Relaxed structures from a DFT study of these cases:
- Cl in place of one Cu atom 2.1 Å below the Cu(111) surface
- Cl in place of one Cu atom 4.1 Å below the Cu(111) surface

They can include metastable forms, forms that only their symmetry keeps from distorting, and reference structures, such as a clean host or a free molecule. Many lattices were held, and may come from another functional. Learned potentials proposed many of the starting structures, and made any amorphous part.

A slab (1 Cl and 53 Cu atoms), relaxed in rev-vdW-DF2 with the first 18 atoms held:
54
Lattice="7.6515 0 0 -3.8258 6.6264 0 0 0 23.9" pbc="T T F"
Cu 0 0 5.5
Cu 2.55 0 5.5
Cu 5.101 0 5.5
Cu -1.275 2.209 5.5
Cu 1.275 2.209 5.5
Cu 3.826 2.209 5.5
Cu -2.55 4.418 5.5
Cu 0 4.418 5.5
Cu 2.55 4.418 5.5
Cu 0 1.472 7.583
Cu 2.551 1.472 7.583
Cu 5.101 1.472 7.583
Cu -1.275 3.681 7.583
Cu 1.275 3.681 7.583
Cu 3.826 3.681 7.583
Cu -2.551 5.89 7.583
Cu 0 5.89 7.583
Cu 2.55 5.89 7.583
Cu 1.274 0.739 9.665
Cu 3.822 0.738 9.667
Cu 6.376 0.738 9.668
Cu 0.003 2.946 9.671
Cu 2.544 2.945 9.671
Cu 5.099 2.946 9.659
Cu 1.274 5.149 9.668
Cu -1.277 5.153 9.665
Cu 3.824 5.153 9.665
Cu 3.825 2.209 11.747
Cu 6.372 2.21 11.747
Cu 5.099 4.418 11.747
Cu 2.552 0.002 11.751
Cu 7.647 0.002 11.751
Cu 1.272 2.204 11.782
Cu -0.001 4.423 11.758
Cu 2.546 4.421 11.758
Cu 1.273 6.624 11.754
Cu 5.098 1.46 13.841
Cu -1.27 3.688 13.821
Cu 1.27 3.714 13.847
Cu 3.812 3.686 13.82
Cu -2.55 5.902 13.814
Cu -0.033 1.463 13.852
Cu 2.573 1.465 13.851
Cu 0.019 5.893 13.874
Cu 2.529 5.889 13.871
Cu -0.002 2.974 15.849
Cu 2.534 2.98 15.848
Cu 6.411 0.741 15.936
Cu 1.265 0.753 15.871
Cu 3.769 0.753 15.932
Cu 5.094 2.98 15.857
Cu -1.302 5.157 15.854
Cu 3.846 5.156 15.852
Cl 5.078 0.426 17.752

A slab (1 Cl and 53 Cu atoms), relaxed in rev-vdW-DF2 with the first 18 atoms held:
54
Lattice="7.6515 0 0 -3.8258 6.6264 0 0 0 23.9" pbc="T T F"
Cu 0 0 5.5
Cu 2.55 0 5.5
Cu 5.101 0 5.5
Cu -1.275 2.209 5.5
Cu 1.275 2.209 5.5
Cu 3.826 2.209 5.5
Cu -2.55 4.418 5.5
Cu 0 4.418 5.5
Cu 2.55 4.418 5.5
Cu 0 1.472 7.583
Cu 2.551 1.472 7.583
Cu 5.101 1.472 7.583
Cu -1.275 3.681 7.583
Cu 1.275 3.681 7.583
Cu 3.826 3.681 7.583
Cu -2.551 5.89 7.583
Cu 0 5.89 7.583
Cu 2.55 5.89 7.583
Cu 1.274 0.738 9.669
Cu 3.829 0.738 9.668
Cu 6.376 0.739 9.67
Cu -0.003 2.944 9.67
Cu 2.551 2.946 9.664
Cu 5.105 2.942 9.663
Cu -1.275 5.15 9.669
Cu 1.277 5.152 9.663
Cu 3.825 5.152 9.665
Cu 3.826 2.209 11.745
Cu 5.101 4.416 11.745
Cu -1.273 2.208 11.779
Cu 1.278 2.212 11.756
Cu 0.005 4.42 11.755
Cu 2.546 4.419 11.756
Cu -1.271 6.625 11.752
Cu 1.275 6.621 11.755
Cu 3.825 6.623 11.754
Cu 0.028 1.456 13.839
Cu 2.556 1.46 13.841
Cu 5.084 1.452 13.835
Cu -1.267 3.706 13.835
Cu 3.82 3.683 13.81
Cu -2.537 5.892 13.84
Cu 1.269 3.708 13.856
Cu 0.013 5.882 13.879
Cu 2.526 5.883 13.854
Cu 2.546 2.973 15.836
Cu 3.799 5.143 15.835
Cu 1.256 0.746 15.936
Cu 6.392 0.743 15.853
Cu 3.884 0.766 15.909
Cu 0 2.924 15.854
Cu 5.095 2.945 15.86
Cu -1.275 5.082 15.909
Cl -1.093 6.516 17.732

A slab (1 Cl and 53 Cu atoms), relaxed in rev-vdW-DF2 with the first 18 atoms held:
54
Lattice="7.6515 0 0 -3.8258 6.6264 0 0 0 23.9" pbc="T T F"
Cu 0 0 5.5
Cu 2.55 0 5.5
Cu 5.101 0 5.5
Cu -1.275 2.209 5.5
Cu 1.275 2.209 5.5
Cu 3.826 2.209 5.5
Cu -2.55 4.418 5.5
Cu 0 4.418 5.5
Cu 2.55 4.418 5.5
Cu 0 1.472 7.583
Cu 2.551 1.472 7.583
Cu 5.101 1.472 7.583
Cu -1.275 3.681 7.583
Cu 1.275 3.681 7.583
Cu 3.826 3.681 7.583
Cu -2.551 5.89 7.583
Cu 0 5.89 7.583
Cu 2.55 5.89 7.583
Cu 1.276 0.737 9.665
Cu 3.824 0.737 9.668
Cu 6.378 0.737 9.668
Cu 0.004 2.944 9.672
Cu 2.546 2.943 9.671
Cu 5.101 2.944 9.659
Cu 1.275 5.147 9.668
Cu -1.275 5.152 9.665
Cu 3.826 5.151 9.665
Cu 3.828 2.207 11.748
Cu 6.376 2.207 11.748
Cu -2.549 4.414 11.748
Cu 2.554 0 11.752
Cu 1.276 2.201 11.784
Cu 0.003 4.419 11.757
Cu 2.549 4.417 11.756
Cu -3.825 6.625 11.752
Cu 1.276 6.622 11.754
Cu 5.104 1.454 13.843
Cu -1.261 3.682 13.82
Cu 3.816 3.682 13.819
Cu -2.546 5.895 13.818
Cu -0.025 1.457 13.854
Cu 2.581 1.458 13.855
Cu 1.277 3.709 13.852
Cu 0.023 5.885 13.867
Cu 2.536 5.884 13.865
Cu 1.276 0.744 15.874
Cu 3.788 0.733 15.94
Cu 6.417 0.731 15.938
Cu 0.002 2.959 15.851
Cu 2.545 2.959 15.851
Cu 5.101 2.972 15.851
Cu -1.294 5.147 15.854
Cu 3.847 5.146 15.853
Cl 5.098 0.164 17.704

A slab (1 Cl and 53 Cu atoms), relaxed in rev-vdW-DF2 with the first 18 atoms held:
54
Lattice="7.6515 0 0 -3.8258 6.6264 0 0 0 23.9" pbc="T T F"
Cu 0 0 5.5
Cu 2.55 0 5.5
Cu 5.101 0 5.5
Cu -1.275 2.209 5.5
Cu 1.275 2.209 5.5
Cu 3.826 2.209 5.5
Cu -2.55 4.418 5.5
Cu 0 4.418 5.5
Cu 2.55 4.418 5.5
Cu 0 1.472 7.583
Cu 2.551 1.472 7.583
Cu 5.101 1.472 7.583
Cu -1.275 3.681 7.583
Cu 1.275 3.681 7.583
Cu 3.826 3.681 7.583
Cu -2.551 5.89 7.583
Cu 0 5.89 7.583
Cu 2.55 5.89 7.583
Cu 1.267 0.74 9.661
Cu 3.826 0.738 9.663
Cu 6.384 0.74 9.662
Cu 0 2.934 9.662
Cu 2.552 2.944 9.672
Cu 5.1 2.944 9.672
Cu -1.277 5.15 9.663
Cu 1.277 5.15 9.663
Cu 3.826 5.151 9.673
Cu 2.512 0.019 11.696
Cu 5.14 0.019 11.696
Cu 0 4.372 11.698
Cu 1.278 2.208 11.777
Cu 3.826 2.209 11.762
Cu 6.374 2.208 11.777
Cu 2.554 4.411 11.762
Cu 5.098 4.411 11.762
Cu 3.826 6.621 11.777
Cl 0.001 5.887 13.823
Cu 0 1.468 13.886
Cu 2.533 1.503 13.878
Cu 5.119 1.503 13.878
Cu -1.299 3.642 13.879
Cu 1.299 3.642 13.879
Cu 3.826 3.675 13.865
Cu -2.591 5.881 13.878
Cu 2.592 5.881 13.878
Cu 1.291 0.721 15.947
Cu 6.361 0.722 15.947
Cu 2.548 2.936 15.944
Cu 5.104 2.936 15.944
Cu 0 2.958 15.947
Cu 3.826 5.151 15.944
Cu 3.826 0.772 16.1
Cu -1.313 5.126 16.099
Cu 1.313 5.127 16.099

A slab (1 Cl and 53 Cu atoms), relaxed in rev-vdW-DF2 with the first 18 atoms held:
54
Lattice="7.6515 0 0 -3.8258 6.6264 0 0 0 23.9" pbc="T T F"
Cu 0 0 5.5
Cu 2.55 0 5.5
Cu 5.101 0 5.5
Cu -1.275 2.209 5.5
Cu 1.275 2.209 5.5
Cu 3.826 2.209 5.5
Cu -2.55 4.418 5.5
Cu 0 4.418 5.5
Cu 2.55 4.418 5.5
Cu 0 1.472 7.583
Cu 2.551 1.472 7.583
Cu 5.101 1.472 7.583
Cu -1.275 3.681 7.583
Cu 1.275 3.681 7.583
Cu 3.826 3.681 7.583
Cu -2.551 5.89 7.583
Cu 0 5.89 7.583
Cu 2.55 5.89 7.583
Cu 0 2.884 9.614
Cu -1.328 5.184 9.614
Cu 1.327 5.184 9.614
Cu 1.278 0.738 9.69
Cu 3.826 0.745 9.68
Cu 6.373 0.738 9.69
Cu 2.558 2.94 9.68
Cu 5.093 2.94 9.68
Cu 3.826 5.149 9.69
Cl -0.001 4.417 11.608
Cu 2.527 0.043 11.801
Cu 5.124 0.043 11.801
Cu 1.301 2.166 11.801
Cu 3.825 2.209 11.788
Cu 6.35 2.166 11.801
Cu 2.599 4.416 11.801
Cu 5.051 4.416 11.801
Cu 3.825 6.626 11.796
Cu -0.001 1.473 13.895
Cu 2.551 1.473 13.898
Cu 5.099 1.473 13.898
Cu -1.305 3.664 13.946
Cu 1.304 3.664 13.946
Cu 3.825 3.679 13.898
Cu -2.55 5.888 13.895
Cu -0.001 5.924 13.946
Cu 2.548 5.888 13.895
Cu 1.274 0.735 15.957
Cu 3.825 0.743 15.985
Cu 6.376 0.735 15.956
Cu -0.001 2.942 15.958
Cu 2.556 2.941 15.984
Cu 5.094 2.941 15.985
Cu -1.278 5.154 15.958
Cu 1.276 5.154 15.958
Cu 3.825 5.154 15.957
